Relaxed structures from a DFT study of a free-standing (100) film of 6 cation layers cut from polar orthorhombic (Pca21) HfO2; polar axis c, at +3% biaxial strain, bare

They can include metastable forms, forms that only their symmetry keeps from distorting, and reference structures, such as a clean host or a free molecule. Many lattices were held, and may come from another functional. Learned potentials proposed many of the starting structures, and made any amorphous part.

A bulk crystal (HfO2), relaxed in r2SCAN+rVV10 with the lattice of the film's plane held:
{"group": "Pca2_1", "cell": {"a": 5.121, "b": 5.165, "c": 5.189}, "sites": [["Hf", "4a", 0.0311, 0.2655, 0.2481], ["O", "4a", 0.1361, 0.0671, 0.6006], ["O", "4a", 0.2336, 0.5357, 0.0003]]}

A film (12 Hf and 24 O atoms), relaxed in r2SCAN+rVV10:
36
Lattice="5.1651 0 0 0 5.1893 0 0 0 29" pbc="T T F"
O 2.239 3.449 6.978
O 1.315 0.93 7.276
Hf 2.959 1.954 7.921
Hf 1.138 4.457 8.279
O 4.591 3.216 8.587
O 2.667 0.298 9.349
O 2.197 2.871 9.562
O 0.081 0.227 9.895
Hf 3.88 3.977 10.449
Hf 1.461 1.323 10.913
O 0.27 3.019 11.403
O 2.842 5.183 11.868
O 2.751 2.584 12.134
O 0.371 0.468 12.528
Hf 1.392 3.882 13.107
Hf 3.844 1.274 13.419
O 4.917 3.046 14.003
O 2.448 5.174 14.395
O 2.494 2.567 14.741
O 4.901 0.429 15.084
Hf 3.869 3.866 15.709
Hf 1.394 1.251 15.982
O 0.284 2.937 16.618
O 2.758 5.166 16.917
O 2.74 2.587 17.388
O 0.272 0.294 17.633
Hf 1.417 3.889 18.339
Hf 3.91 1.265 18.483
O 5.063 2.816 19.218
O 2.404 0.222 19.375
O 2.202 3.087 20.23
O 4.663 0.571 20.37
Hf 0.678 2.034 21.097
Hf 3.204 4.619 21.167
O 1.954 0.693 22.022
O 4.605 3.297 21.951

A film (12 Hf and 24 O atoms), relaxed in r2SCAN+rVV10:
36
Lattice="5.1651 0 0 0 5.1893 0 0 0 28.9" pbc="T T F"
O 2.685 0.004 7.011
O 0.145 0.753 7.114
Hf 1.102 4.564 8.025
Hf 3.734 1.248 8.156
O 4.739 3.174 8.509
O 2.43 2.596 9.349
O 2.409 0.065 9.45
O 4.992 0.382 9.669
Hf 3.803 3.84 10.319
Hf 1.458 1.341 10.794
O 0.338 3.108 11.23
O 2.885 0.008 11.818
O 2.762 2.598 11.974
O 0.383 0.509 12.393
Hf 1.391 3.911 12.97
Hf 3.825 1.257 13.307
O 4.902 3.073 13.843
O 2.418 5.174 14.309
O 2.49 2.56 14.595
O 4.887 0.437 14.955
Hf 3.869 3.858 15.568
Hf 1.4 1.241 15.86
O 0.291 2.943 16.471
O 2.771 5.154 16.803
O 2.738 2.571 17.248
O 0.281 0.294 17.501
Hf 1.419 3.882 18.202
Hf 3.904 1.249 18.351
O 5.066 2.802 19.074
O 2.395 0.217 19.251
O 2.209 3.074 20.089
O 4.663 0.556 20.234
Hf 0.684 2.016 20.954
Hf 3.206 4.605 21.034
O 4.612 3.28 21.809
O 1.956 0.679 21.889

A film (12 Hf and 24 O atoms), relaxed in r2SCAN+rVV10:
36
Lattice="5.1651 0 0 0 5.1893 0 0 0 29" pbc="T T F"
O 3.2 2.018 6.991
O 0.59 4.657 7.107
Hf 4.502 0.734 7.947
Hf 1.948 3.269 7.852
O 0.472 2.231 8.737
O 3.013 4.751 8.72
O 2.8 2.416 9.665
O 0.042 0.044 9.833
Hf 3.749 3.976 10.574
Hf 1.231 1.475 10.672
O 0.172 3.024 11.427
O 2.585 0.108 11.59
O 2.619 2.743 12.17
O 0.126 0.492 12.399
Hf 1.273 4.048 13.063
Hf 3.768 1.458 13.339
O 4.832 3.162 13.987
O 2.385 0.17 14.247
O 2.385 2.765 14.754
O 4.832 0.568 15.013
Hf 3.768 4.053 15.661
Hf 1.273 1.454 15.937
O 0.126 3.086 16.601
O 2.619 0.147 16.83
O 2.584 2.702 17.411
O 0.172 0.428 17.574
Hf 1.231 4.069 18.328
Hf 3.749 1.381 18.426
O 0.042 2.638 19.167
O 2.799 5.01 19.335
O 3.012 2.156 20.28
O 0.471 4.826 20.263
Hf 1.947 0.674 21.148
Hf 4.501 3.328 21.053
O 0.589 2.062 21.893
O 3.2 4.612 22.009

A film (12 Hf and 24 O atoms), relaxed in r2SCAN+rVV10:
36
Lattice="5.1651 0 0 0 5.1893 0 0 0 29.1" pbc="T T F"
O 4.906 1.369 7.011
O 2.258 3.732 7.34
Hf 0.997 0.115 7.905
Hf 3.637 2.53 8.14
O 4.862 4.042 8.637
O 2.542 0.923 9.037
O 0.031 1.234 9.567
O 2.894 3.253 10.051
Hf 4.05 4.929 10.449
Hf 1.477 2.037 10.83
O 0.301 3.69 11.21
O 2.549 0.435 11.759
O 5.08 0.857 12.115
O 2.177 2.79 12.693
Hf 1.021 4.482 13.041
Hf 3.61 1.56 13.456
O 4.755 3.248 13.797
O 2.512 5.165 14.394
O 5.145 0.414 14.706
O 2.901 2.331 15.303
Hf 4.047 4.019 15.643
Hf 1.47 1.097 16.059
O 0.314 2.789 16.407
O 2.577 4.721 16.985
O 5.107 5.143 17.341
O 2.19 1.888 17.89
Hf 1.015 3.542 18.27
Hf 3.607 0.65 18.651
O 4.762 2.326 19.048
O 2.461 4.345 19.532
O 5.115 4.655 20.063
O 2.795 1.537 20.463
Hf 4.02 3.049 20.96
Hf 1.495 0.275 21.195
O 0.234 1.847 21.76
O 2.752 4.21 22.089
